Relaxed point defects in Li2Sm2Ge3 (Cmcm)

Each is one defect in a periodic cell, named by the atoms that it adds and removes. Nearby atoms may have rearranged, and its site needn't be the most stable one. Unless it was free, the lattice is the bulk crystal's, which may come from another functional.

One interstitial H atom (Ge12HLi8Sm8), relaxed in r2SCAN with the lattice free:
29
Lattice="0 0.0001 -13.9546 -4.3528 0 -20.9319 -10.8818 9.2554 -41.8637" pbc="T T T"
Sm -13.057 8.212 -64.526
Li -10.877 5.668 -58.856
Sm -13.057 8.212 -57.546
Li -10.884 5.668 -56.236
Ge -10.879 8.062 -55.341
Ge -10.879 8.062 -52.776
Li -10.884 5.668 -51.881
Li -10.877 5.668 -49.261
Ge -10.885 8.052 -48.337
Sm -8.698 6.289 -47.081
Ge -10.885 8.052 -45.825
Ge -8.704 5.105 -43.583
Ge -6.513 4.072 -40.104
Sm -8.711 6.267 -40.104
Sm -6.528 2.853 -36.613
Ge -8.704 5.105 -36.625
Ge -6.543 4.067 -33.127
Ge -4.351 1.07 -30.788
Sm -6.528 2.853 -29.641
Ge -4.351 1.085 -28.285
Li -4.354 3.492 -27.461
Li -4.354 3.492 -24.837
Ge -4.351 1.085 -24.013
Ge -4.351 1.07 -21.511
Li -4.35 3.359 -20.419
Sm -2.278 0.974 -19.172
H -4.351 1.804 -19.172
Li -4.35 3.359 -17.925
Sm -2.071 0.971 -12.195
